Relaxed surfaces of SiAs2Be4Se3 (I-4m2)

Miller indices refer to the conventional cell with roughly a = 3.7 Å, c = 26.1 Å. A slab's termination, or an adsorbate's site, needn't be the most stable one. Unless it was free, the lattice is the bulk crystal's, which may come from another functional.

A (1 1 10) slab (12 As, 24 Be, 18 Se and 6 Si atoms), relaxed in r2SCAN:
60
Lattice="5.241 0 0 0 18.4849 0 0 0 23.3464" pbc="T T F"
As 1.2 18.371 6.747
As 1.277 3.737 6.775
Se 1.303 14.624 6.94
Se 1.361 7.326 7.032
Se 1.328 10.966 7.022
Si 2.3 1.853 7.395
Be 2.267 16.511 7.385
Be 2.408 5.489 7.508
Be 2.33 12.804 7.528
Be 2.359 9.15 7.57
Be 0.145 3.652 8.816
Be 0.046 14.638 8.795
As 3.963 16.44 8.766
Si 0.042 18.391 8.809
Se 4.057 5.474 8.923
Be 0.111 7.306 8.876
Be 0.079 10.957 8.87
Se 4.004 12.791 8.91
As 4.013 1.877 8.953
Se 4.027 9.131 8.958
As 1.344 14.589 10.64
Se 1.391 3.646 10.728
Se 1.374 10.941 10.747
Si 2.667 16.536 10.746
As 1.349 0 10.788
Be 2.679 1.813 10.784
Be 2.729 5.462 10.77
Se 1.402 7.286 10.753
Be 2.705 9.112 10.798
Be 2.669 12.783 10.751
Be 0.085 3.62 12.549
Se 3.995 1.792 12.599
Se 4.022 5.447 12.593
Be 0.109 7.271 12.577
Se 4.011 9.087 12.618
Be 0.059 10.92 12.562
As 3.97 12.732 12.558
Si 0.047 14.681 12.6
Be 0.048 18.435 12.596
As 3.965 16.629 12.706
Se 1.407 3.602 14.388
Se 1.437 7.259 14.424
As 1.392 10.856 14.393
Se 1.384 18.427 14.436
Be 2.7 1.775 14.476
Be 2.732 5.427 14.47
Be 2.766 9.081 14.531
Si 2.662 12.827 14.537
As 1.343 14.778 14.58
Be 2.667 16.58 14.551
Be 4.98 3.583 15.777
Be 5.028 7.244 15.839
Be 4.95 18.414 15.818
Si 4.92 10.88 15.951
Be 4.888 14.707 15.961
Se 3.948 1.767 16.325
Se 3.981 5.406 16.315
Se 3.924 16.594 16.406
As 3.897 8.996 16.572
As 3.821 12.847 16.599

A (100) slab (12 As, 24 Be, 18 Se and 6 Si atoms), relaxed in r2SCAN:
60
Lattice="3.7059 0 0 0 26.078 0 0 0 23.1649" pbc="T T F"
As 0 14.411 6.708
As 0 24.649 6.729
Se 0 4.083 6.83
Se 0 9.104 6.924
Se 0 19.499 6.863
Be 1.853 3.034 7.263
Si 1.853 13.221 7.411
Be 1.853 18.543 7.413
Be 1.853 23.686 7.363
Be 1.853 8.109 7.461
Si 0 26.009 8.553
As 1.853 1.379 8.694
Be 0 5.202 8.749
Be 0 20.748 8.734
Be 0 10.256 8.836
Be 0 15.627 8.804
Se 1.853 16.883 8.823
Se 1.853 22 8.779
Se 1.853 6.48 8.874
As 1.853 11.5 8.917
As 0 24.611 10.503
Be 1.853 2.608 10.577
Se 0 3.899 10.61
Se 0 19.463 10.625
Be 1.853 23.357 10.584
Be 1.853 7.739 10.74
Se 0 9.027 10.728
As 0 14.424 10.695
Be 1.853 18.193 10.718
Si 1.853 12.977 10.795
Be 0 5.154 12.447
Be 0 20.778 12.425
Se 1.853 22.066 12.437
Si 0 26.016 12.37
As 1.853 1.385 12.47
Se 1.853 6.424 12.54
Be 0 10.318 12.581
Be 0 15.647 12.588
Se 1.853 16.938 12.555
As 1.853 11.573 12.662
As 0 24.539 14.248
Se 0 3.844 14.342
Se 0 19.519 14.291
Be 1.853 23.295 14.329
Be 1.853 2.588 14.361
Be 1.853 7.709 14.43
Se 0 8.961 14.385
Be 1.853 18.241 14.416
As 0 14.418 14.471
Si 1.853 12.97 14.612
Be 0 21.148 15.704
Si 0 0.182 15.754
Be 0 5.504 15.752
Be 0 10.647 15.802
Be 0 16.073 15.901
Se 1.853 22.143 16.241
Se 1.853 6.46 16.302
Se 1.853 17.122 16.335
As 1.853 11.61 16.436
As 1.853 1.372 16.456

A (101) slab (6 As, 12 Be, 9 Se and 3 Si atoms), relaxed in r2SCAN with the first 10 atoms held:
30
Lattice="3.7059 0 0 -1.853 13.17 0 0 0 24.373" pbc="T T F"
Be 0 4.671 10.619
Se 1.853 5.933 10.798
Be 0 9.726 11.337
As 1.853 10.954 11.512
Be 1.853 1.879 12.094
Se 0 3.148 12.274
Be 1.853 6.934 12.812
Se 0 8.197 12.992
Si 1.853 12.127 13.55
As 1.853 0.391 13.754
Se 1.853 6.54 7.064
Be 0 5.529 7.437
As 1.853 11.63 7.671
Be 0 10.579 8.166
Se 0 3.622 8.512
Be 1.853 2.514 8.797
Be 1.853 7.486 9.126
Se 0 8.705 9.334
Si 1.853 12.564 9.743
As 1.853 0.822 10.102
Be 0 4.091 14.356
Se 1.853 5.381 14.434
Be 0 9.167 15.058
As 1.853 10.412 15.193
Be 1.853 1.504 15.728
Se 0 2.666 16.025
Be 1.853 6.797 16.065
Se 0 7.702 16.743
Si 1.853 11.969 16.894
As 0 13.05 17.722

A (118) slab (24 As, 48 Be, 36 Se and 12 Si atoms), relaxed in r2SCAN with the first 46 atoms held:
120
Lattice="10.482 0 0 2.6205 16.7298 0 0 0 26.1543" pbc="T T F"
As 6.551 15.395 10.921
As 11.792 15.395 10.921
Si 2.62 13.446 11.035
Si 7.861 13.446 11.035
As 6.551 11.497 11.149
As 11.792 11.497 11.149
Be 2.62 9.709 11.393
Be 7.861 9.709 11.393
Se 1.31 7.889 11.611
Se 6.551 7.889 11.611
Be 2.62 6.075 11.833
Be 7.861 6.075 11.833
Se 1.31 4.26 12.056
Se 6.551 4.26 12.056
Be 2.62 2.446 12.279
Be 7.861 2.446 12.279
Se 1.31 0.631 12.501
Se 6.551 0.631 12.501
Be 5.241 15.541 12.719
Be 10.482 15.541 12.719
As 3.931 13.754 12.963
As 9.172 13.754 12.963
Si 5.241 11.804 13.077
Si 10.482 11.804 13.077
As 3.931 9.855 13.191
As 9.172 9.855 13.191
Be 5.241 8.067 13.435
Be 10.482 8.067 13.435
Se 3.931 6.248 13.654
Se 9.172 6.248 13.654
Be 5.241 4.433 13.876
Be 10.482 4.433 13.876
Se 3.931 2.618 14.098
Se 9.172 2.618 14.098
Be 5.241 0.804 14.321
Be 10.482 0.804 14.321
Se 6.551 15.719 14.543
Se 11.792 15.719 14.543
Be 2.62 13.9 14.761
Be 7.861 13.9 14.761
As 6.551 12.112 15.005
As 11.792 12.112 15.005
Si 2.62 10.162 15.12
Si 7.861 10.162 15.12
As 1.31 8.213 15.234
As 6.551 8.213 15.234
As 11.635 14.908 6.98
As 7.107 15.395 7.266
Se 6.544 11.274 7.442
Se 11.773 11.202 7.455
Si 9.638 0.295 7.743
Be 2.277 13.126 7.712
Be 7.558 13.214 7.764
Se 6.523 7.527 7.89
Se 1.28 7.556 7.903
Be 2.298 9.439 8.209
Be 7.52 9.447 8.183
Se 6.613 3.782 8.268
Se 1.234 3.969 8.324
Be 7.859 1.906 8.584
Be 7.539 5.719 8.592
As 6.244 0.059 8.675
As 1.296 0.371 8.718
Be 2.298 5.819 8.658
Si 5.363 15.207 8.904
Be 2.319 2.288 9.027
Si 10.416 15.069 8.989
As 3.994 13.236 9.059
As 9.217 13.071 9.15
Be 10.521 11.311 9.314
Be 5.276 11.415 9.288
Se 9.195 9.515 9.57
Se 3.978 9.564 9.57
Be 5.276 7.713 9.733
Be 10.499 7.693 9.741
Se 3.992 5.88 10.007
Se 9.183 5.884 10.018
Be 5.343 4.02 10.131
Be 10.474 4.054 10.193
Se 3.958 2.264 10.443
Se 9.135 2.226 10.457
Be 5.259 0.396 10.654
Be 10.5 0.454 10.672
Be 2.638 6.422 15.482
Be 7.88 6.483 15.498
Se 6.576 4.619 15.711
Se 1.277 4.65 15.698
Be 2.613 2.813 15.96
Be 7.964 2.868 16.025
Se 1.329 0.98 16.133
Se 6.605 1.015 16.151
Be 5.261 15.878 16.413
Be 10.514 15.93 16.419
Se 3.968 14.042 16.586
Se 9.205 14.097 16.583
Be 10.524 12.303 16.84
Be 5.274 12.186 16.866
As 9.218 10.54 17.005
Be 4.937 4.578 17.131
As 3.991 10.37 17.096
Si 10.417 8.545 17.161
Si 5.364 8.394 17.253
As 3.916 6.502 17.438
Be 4.91 1.031 17.505
As 8.87 6.822 17.471
Be 10.169 1.185 17.554
Be 10.48 4.985 17.568
Se 3.854 2.891 17.831
Se 9.24 3.113 17.888
Be 7.526 14.108 17.963
Be 2.291 14.221 17.952
Se 6.515 16.009 18.258
Se 11.772 16.123 18.254
Si 1.776 6.594 18.412
Be 7.563 10.371 18.391
Be 2.273 10.505 18.442
Se 6.543 12.301 18.714
Se 11.774 12.439 18.696
As 7.113 8.195 18.888
As 11.635 8.715 19.17
